Relaxed crystal structures

Os2TiSn (Fm-3m), relaxed in r2SCAN:
{"group": "Fm-3m", "cell": {"a": 6.289}, "sites": [["Os", "8c", 0.25, 0.25, 0.25], ["Ti", "4a", 0, 0, 0], ["Sn", "4b", 0.5, 0.5, 0.5]]}

Os2HfSn (Fm-3m), relaxed in r2SCAN:
{"group": "Fm-3m", "cell": {"a": 6.442}, "sites": [["Os", "8c", 0.25, 0.25, 0.25], ["Hf", "4a", 0, 0, 0], ["Sn", "4b", 0.5, 0.5, 0.5]]}

ThOs2Sn (Fm-3m), relaxed in r2SCAN:
{"group": "Fm-3m", "cell": {"a": 6.822}, "sites": [["Os", "8c", 0.25, 0.25, 0.25], ["Th", "4a", 0, 0, 0], ["Sn", "4b", 0.5, 0.5, 0.5]]}

Ru2TiSn (Fm-3m), relaxed in r2SCANh:
{"group": "Fm-3m", "cell": {"a": 6.232}, "sites": [["Ru", "8c", 0.25, 0.25, 0.25], ["Ti", "4a", 0, 0, 0], ["Sn", "4b", 0.5, 0.5, 0.5]]}
